Relaxed structures: MgY3C

In MgY3C, every Mg atom was replaced by Zn, Cd or Sn. Each began in the structure of MgY3C, and the atoms and the lattice relaxed within its symmetry.

MgY3C (Pm-3m), relaxed in AM05 (Quantum ESPRESSO):
{"group": "Pm-3m", "cell": {"a": 4.938}, "sites": [["C", "1b", 0.5, 0.5, 0.5], ["Mg", "1a", 0, 0, 0], ["Y", "3c", 0, 0.5, 0.5]]}

ZnY3C (Pm-3m), unstable to distortion according to a learned potential, relaxed in PBEsol (our DFT code):
{"group": "Pm-3m", "cell": {"a": 4.822}, "sites": [["C", "1b", 0.5, 0.5, 0.5], ["Y", "3c", 0, 0.5, 0.5], ["Zn", "1a", 0, 0, 0]]}

ZnY3C (Pm-3m), unstable to distortion according to a learned potential, relaxed in AM05 (Quantum ESPRESSO):
{"group": "Pm-3m", "cell": {"a": 4.829}, "sites": [["C", "1b", 0.5, 0.5, 0.5], ["Y", "3c", 0, 0.5, 0.5], ["Zn", "1a", 0, 0, 0]]}

ZnY3C (Pm-3m), unstable to distortion according to a learned potential, relaxed in r2SCAN-L (VASP):
{"group": "Pm-3m", "cell": {"a": 4.866}, "sites": [["C", "1b", 0.5, 0.5, 0.5], ["Y", "3c", 0, 0.5, 0.5], ["Zn", "1a", 0, 0, 0]]}

CdY3C (Pm-3m), unstable to distortion according to a learned potential, relaxed in PBEsol (our DFT code):
{"group": "Pm-3m", "cell": {"a": 4.87}, "sites": [["C", "1b", 0.5, 0.5, 0.5], ["Cd", "1a", 0, 0, 0], ["Y", "3c", 0, 0.5, 0.5]]}

CdY3C (Pm-3m), unstable to distortion according to a learned potential, relaxed in AM05 (Quantum ESPRESSO):
{"group": "Pm-3m", "cell": {"a": 4.872}, "sites": [["C", "1b", 0.5, 0.5, 0.5], ["Cd", "1a", 0, 0, 0], ["Y", "3c", 0, 0.5, 0.5]]}

CdY3C (Pm-3m), unstable to distortion according to a learned potential, relaxed in r2SCAN-L (VASP):
{"group": "Pm-3m", "cell": {"a": 4.921}, "sites": [["C", "1b", 0.5, 0.5, 0.5], ["Cd", "1a", 0, 0, 0], ["Y", "3c", 0, 0.5, 0.5]]}

SnY3C (Pm-3m), relaxed in AM05 (Quantum ESPRESSO):
{"group": "Pm-3m", "cell": {"a": 4.836}, "sites": [["C", "1b", 0.5, 0.5, 0.5], ["Sn", "1a", 0, 0, 0], ["Y", "3c", 0, 0.5, 0.5]]}

SnY3C (Pm-3m), relaxed in r2SCAN-L (VASP):
{"group": "Pm-3m", "cell": {"a": 4.875}, "sites": [["C", "1b", 0.5, 0.5, 0.5], ["Sn", "1a", 0, 0, 0], ["Y", "3c", 0, 0.5, 0.5]]}

CdY3C (Pm-3m), held on the lattice of MgY3C, relaxed in r2SCAN (our DFT code):
{"group": "Pm-3m", "cell": {"a": 4.994}, "sites": [["C", "1b", 0.5, 0.5, 0.5], ["Cd", "1a", 0, 0, 0], ["Y", "3c", 0, 0.5, 0.5]]}

CdY3C (Pm-3m), held on the lattice of MgY3C, relaxed in PBEsol (our DFT code):
{"group": "Pm-3m", "cell": {"a": 4.929}, "sites": [["C", "1b", 0.5, 0.5, 0.5], ["Cd", "1a", 0, 0, 0], ["Y", "3c", 0, 0.5, 0.5]]}

CdY3C (Pm-3m), held on the lattice of MgY3C, relaxed in AM05 (Quantum ESPRESSO):
{"group": "Pm-3m", "cell": {"a": 4.938}, "sites": [["C", "1b", 0.5, 0.5, 0.5], ["Cd", "1a", 0, 0, 0], ["Y", "3c", 0, 0.5, 0.5]]}

CdY3C (Pm-3m), held on the lattice of MgY3C, relaxed in r2SCAN-L (VASP):
{"group": "Pm-3m", "cell": {"a": 4.968}, "sites": [["C", "1b", 0.5, 0.5, 0.5], ["Cd", "1a", 0, 0, 0], ["Y", "3c", 0, 0.5, 0.5]]}
